Relaxed structures: Fm-3m Al(100) on Fm-3m ScSe(100)

17 cells of Al(100) on 9 of ScSe(100), with [053] along [011]; the film is strained by −0.2% and −0.2% in the plane and +0.4% along its normal. The learned potential PET-MAD placed the film on the substrate, for up to three pairs of terminations. DFT then relaxed up to 6 Å on each side of the interface, with the rest of the substrate held and the rest of the film rigid, and the same atoms of each slab alone.

The interface (Al102Sc45Se45), relaxed in r2SCAN+rVV10:
192
Lattice="11.5693 0 0 0 11.5693 0 0 0 38.4" pbc="T T F"
Se 1.926 1.918 7.121
Se 5.783 1.918 7.121
Se 9.639 1.918 7.121
Se 1.926 5.774 7.121
Se 5.783 5.774 7.121
Se 9.639 5.774 7.121
Se 1.926 9.631 7.121
Se 5.783 9.631 7.121
Se 9.639 9.631 7.121
Sc 3.855 3.846 7.477
Sc 7.711 3.846 7.477
Sc 11.568 3.846 7.477
Sc 3.855 7.703 7.477
Sc 7.711 7.703 7.477
Sc 11.568 7.703 7.477
Sc 3.855 11.559 7.477
Sc 7.711 11.559 7.477
Sc 11.568 11.559 7.477
Sc 1.927 1.918 9.904
Sc 5.784 1.918 9.904
Sc 9.64 1.918 9.904
Sc 1.927 5.774 9.904
Sc 5.784 5.774 9.904
Sc 9.64 5.774 9.904
Sc 1.927 9.631 9.904
Sc 5.784 9.631 9.904
Sc 9.64 9.631 9.904
Se 3.854 3.847 10.044
Se 7.71 3.847 10.044
Se 11.567 3.847 10.044
Se 3.854 7.703 10.044
Se 7.71 7.703 10.044
Se 11.567 7.703 10.044
Se 3.854 11.56 10.044
Se 7.71 11.56 10.044
Se 11.567 11.56 10.044
Sc 0 0 12.694
Sc 3.856 0 12.694
Sc 7.713 0 12.694
Se 1.928 1.928 12.694
Se 5.785 1.928 12.694
Se 9.641 1.928 12.694
Sc 0 3.856 12.694
Sc 3.856 3.856 12.694
Sc 7.713 3.856 12.694
Se 1.928 5.785 12.694
Se 5.785 5.785 12.694
Se 9.641 5.785 12.694
Sc 0 7.713 12.694
Sc 3.856 7.713 12.694
Sc 7.713 7.713 12.694
Se 1.928 9.641 12.694
Se 5.785 9.641 12.694
Se 9.641 9.641 12.694
Sc 1.927 5.786 15.323
Sc 1.938 1.931 15.392
Sc 5.78 1.922 15.372
Sc 9.633 1.933 15.373
Sc 5.783 5.795 15.392
Sc 9.643 5.776 15.392
Sc 1.918 9.64 15.392
Sc 5.792 9.639 15.373
Sc 9.644 9.649 15.373
Se 0.001 0.01 15.475
Se 7.713 0.001 15.473
Se 0.003 3.853 15.474
Se 3.86 3.861 15.474
Se 7.703 3.859 15.476
Se 3.853 7.718 15.474
Se 7.721 7.712 15.476
Se 11.565 7.711 15.474
Se 3.854 11.561 15.475
Se 1.927 5.788 18.002
Se 1.989 1.912 18.073
Se 5.737 1.909 18.053
Se 9.619 1.976 18.054
Se 9.621 5.724 18.073
Se 5.801 5.848 18.073
Se 5.805 9.598 18.053
Se 1.865 9.661 18.073
Se 9.684 9.664 18.054
Sc 11.501 0.107 18.669
Sc 7.605 3.79 18.672
Sc 7.817 7.78 18.668
Sc 3.922 11.464 18.674
Sc 0.124 3.84 18.768
Sc 3.873 3.983 18.766
Sc 11.547 7.589 18.769
Sc 3.731 7.735 18.765
Sc 7.71 0.004 18.863
Al 1.921 5.793 20.923
Al 5.943 0.887 21.136
Al 8.585 1.77 21.138
Al 6.826 9.815 21.137
Al 9.468 10.697 21.139
Al 11.408 2.328 21.228
Al 2.564 3.127 21.213
Al 5.386 3.709 21.227
Al 10.824 5.148 21.212
Al 4.587 6.434 21.214
Al 10.027 7.873 21.227
Al 1.278 8.459 21.215
Al 4.003 9.256 21.226
Al 3.254 0.396 21.355
Al 8.094 4.459 21.355
Al 7.317 7.126 21.354
Al 0.588 11.188 21.356
Al 7.705 0.007 23.208
Al 4.321 2.061 23.248
Al 9.759 3.393 23.248
Al 0.889 4.12 23.221
Al 3.593 4.76 23.222
Al 0.248 6.824 23.221
Al 2.953 7.465 23.221
Al 5.652 8.192 23.247
Al 11.091 9.523 23.248
Al 10.407 0.692 23.258
Al 1.568 1.399 23.255
Al 7.021 2.709 23.258
Al 6.314 5.439 23.254
Al 9.097 6.146 23.255
Al 8.39 8.875 23.257
Al 2.275 10.185 23.255
Al 5.003 10.892 23.257
Al 1.921 5.792 25.236
Al 3.282 0.344 25.258
Al 6.001 1.034 25.252
Al 8.732 1.712 25.252
Al 11.447 2.398 25.264
Al 2.602 3.064 25.253
Al 5.316 3.749 25.264
Al 8.042 4.431 25.257
Al 10.762 5.111 25.253
Al 4.649 6.474 25.253
Al 7.369 7.154 25.257
Al 10.096 7.836 25.264
Al 1.24 8.52 25.253
Al 3.964 9.187 25.264
Al 6.679 9.872 25.252
Al 9.41 10.551 25.252
Al 0.56 11.24 25.258
Al 7.706 0.008 27.244
Al 10.428 0.688 27.244
Al 1.581 1.369 27.244
Al 4.303 2.049 27.244
Al 7.025 2.73 27.244
Al 9.747 3.41 27.244
Al 0.9 4.091 27.244
Al 3.623 4.771 27.244
Al 6.345 5.452 27.244
Al 9.067 6.133 27.244
Al 0.22 6.813 27.244
Al 2.942 7.494 27.244
Al 5.664 8.174 27.244
Al 8.386 8.855 27.244
Al 11.108 9.535 27.244
Al 2.261 10.216 27.244
Al 4.984 10.896 27.244
Al 3.279 0.347 29.261
Al 6.001 1.027 29.261
Al 8.724 1.708 29.261
Al 11.446 2.388 29.261
Al 2.599 3.069 29.261
Al 5.321 3.749 29.261
Al 8.043 4.43 29.261
Al 10.765 5.11 29.261
Al 1.918 5.791 29.261
Al 4.64 6.472 29.261
Al 7.362 7.152 29.261
Al 10.085 7.833 29.261
Al 1.237 8.513 29.261
Al 3.96 9.194 29.261
Al 6.682 9.874 29.261
Al 9.404 10.555 29.261
Al 0.557 11.235 29.261
Al 7.703 0.006 31.294
Al 10.425 0.686 31.294
Al 1.578 1.367 31.294
Al 4.301 2.047 31.294
Al 7.023 2.728 31.294
Al 9.745 3.408 31.294
Al 0.898 4.089 31.294
Al 3.62 4.769 31.294
Al 6.342 5.45 31.294
Al 9.064 6.13 31.294
Al 0.217 6.811 31.294
Al 2.939 7.492 31.294
Al 5.662 8.172 31.294
Al 8.384 8.853 31.294
Al 11.106 9.533 31.294
Al 2.259 10.214 31.294
Al 4.981 10.894 31.294

The strained slab of Fm-3m Al(100) alone (Al102), relaxed in r2SCAN+rVV10:
102
Lattice="11.5693 0 0 0 11.5693 0 0 0 24" pbc="T T F"
Al 3.286 0.349 6.866
Al 6.008 1.03 6.866
Al 8.73 1.71 6.866
Al 11.452 2.391 6.866
Al 2.605 3.071 6.866
Al 5.327 3.752 6.866
Al 8.05 4.433 6.866
Al 10.772 5.113 6.866
Al 1.925 5.794 6.866
Al 4.647 6.474 6.866
Al 7.369 7.155 6.866
Al 10.091 7.835 6.866
Al 1.244 8.516 6.866
Al 3.966 9.196 6.866
Al 6.689 9.877 6.866
Al 9.411 10.557 6.866
Al 0.564 11.238 6.866
Al 7.709 0.009 8.947
Al 10.432 0.689 8.947
Al 1.585 1.37 8.947
Al 4.307 2.051 8.947
Al 7.029 2.731 8.947
Al 9.751 3.412 8.947
Al 0.904 4.092 8.947
Al 3.626 4.773 8.947
Al 6.348 5.454 8.947
Al 9.071 6.134 8.947
Al 0.224 6.815 8.947
Al 2.946 7.495 8.947
Al 5.668 8.176 8.947
Al 8.39 8.856 8.947
Al 11.112 9.537 8.947
Al 2.265 10.217 8.947
Al 4.987 10.898 8.947
Al 3.286 0.349 11.014
Al 6.008 1.03 11.014
Al 8.731 1.71 11.014
Al 11.453 2.391 11.014
Al 2.606 3.071 11.014
Al 5.328 3.752 11.014
Al 8.05 4.433 11.014
Al 10.772 5.113 11.014
Al 1.925 5.794 11.014
Al 4.647 6.474 11.014
Al 7.37 7.155 11.014
Al 10.092 7.835 11.014
Al 1.245 8.516 11.014
Al 3.967 9.196 11.014
Al 6.689 9.877 11.014
Al 9.411 10.557 11.014
Al 0.564 11.238 11.014
Al 7.71 0.009 13.012
Al 10.432 0.69 13.012
Al 1.585 1.37 13.012
Al 4.307 2.051 13.012
Al 7.03 2.731 13.012
Al 9.752 3.412 13.012
Al 0.905 4.092 13.012
Al 3.627 4.773 13.012
Al 6.349 5.454 13.012
Al 9.071 6.134 13.012
Al 0.224 6.815 13.012
Al 2.946 7.495 13.012
Al 5.668 8.176 13.012
Al 8.391 8.856 13.012
Al 11.113 9.537 13.012
Al 2.266 10.217 13.012
Al 4.988 10.898 13.012
Al 3.284 0.348 15.03
Al 6.006 1.029 15.03
Al 8.728 1.709 15.03
Al 11.45 2.39 15.03
Al 2.603 3.07 15.03
Al 5.325 3.751 15.03
Al 8.047 4.431 15.03
Al 10.77 5.112 15.03
Al 1.922 5.792 15.03
Al 4.645 6.473 15.03
Al 7.367 7.154 15.03
Al 10.089 7.834 15.03
Al 1.242 8.515 15.03
Al 3.964 9.195 15.03
Al 6.686 9.876 15.03
Al 9.408 10.556 15.03
Al 0.561 11.237 15.03
Al 7.708 0.007 17.063
Al 10.43 0.688 17.063
Al 1.583 1.368 17.063
Al 4.305 2.049 17.063
Al 7.027 2.729 17.063
Al 9.749 3.41 17.063
Al 0.902 4.09 17.063
Al 3.624 4.771 17.063
Al 6.346 5.451 17.063
Al 9.069 6.132 17.063
Al 0.222 6.812 17.063
Al 2.944 7.493 17.063
Al 5.666 8.174 17.063
Al 8.388 8.854 17.063
Al 11.11 9.535 17.063
Al 2.263 10.215 17.063
Al 4.986 10.896 17.063
